Relaxed crystal structures

SrPtTe (P213), relaxed in r2SCAN:
{"group": "P2_13", "cell": {"a": 6.958}, "sites": [["Sr", "4a", 0.0512, 0.0512, 0.0512], ["Pt", "4a", 0.8074, 0.8074, 0.8074], ["Te", "4a", 0.4655, 0.4655, 0.4655]]}

SrIrSb (P213), relaxed in r2SCAN:
{"group": "P2_13", "cell": {"a": 6.905}, "sites": [["Sr", "4a", 0.0981, 0.0981, 0.0981], ["Ir", "4a", 0.8241, 0.8241, 0.8241], ["Sb", "4a", 0.4171, 0.4171, 0.4171]]}

LiSrAs (P63/mmc), relaxed in r2SCAN:
{"group": "P6_3/mmc", "cell": {"a": 4.485, "c": 8.18}, "sites": [["Sr", "2a", 0, 0, 0], ["Li", "2d", "1/3", "2/3", 0.75], ["As", "2c", "1/3", "2/3", 0.25]]}

SrAgAs (P63/mmc), relaxed in r2SCANh:
{"group": "P6_3/mmc", "cell": {"a": 4.536, "c": 8.357}, "sites": [["Sr", "2a", 0, 0, 0], ["Ag", "2d", "1/3", "2/3", 0.75], ["As", "2c", "1/3", "2/3", 0.25]]}

SrCuAs (P63/mmc), relaxed in r2SCAN:
{"group": "P6_3/mmc", "cell": {"a": 4.248, "c": 8.566}, "sites": [["Sr", "2a", 0, 0, 0], ["Cu", "2d", "1/3", "2/3", 0.75], ["As", "2c", "1/3", "2/3", 0.25]]}

SrCuAs (P213), relaxed in r2SCAN:
{"group": "P2_13", "cell": {"a": 6.543}, "sites": [["Sr", "4a", 0.1566, 0.1566, 0.1566], ["Cu", "4a", 0.852, 0.852, 0.852], ["As", "4a", 0.435, 0.435, 0.435]]}

SrCoAs (P213), relaxed in r2SCAN:
{"group": "P2_13", "cell": {"a": 6.532}, "sites": [["Sr", "4a", 0.1505, 0.1505, 0.1505], ["Co", "4a", 0.861, 0.861, 0.861], ["As", "4a", 0.4304, 0.4304, 0.4304]]}

SrRuSi (P213), relaxed in r2SCAN:
{"group": "P2_13", "cell": {"a": 6.476}, "sites": [["Sr", "4a", 0.109, 0.109, 0.109], ["Ru", "4a", 0.8417, 0.8417, 0.8417], ["Si", "4a", 0.4023, 0.4023, 0.4023]]}
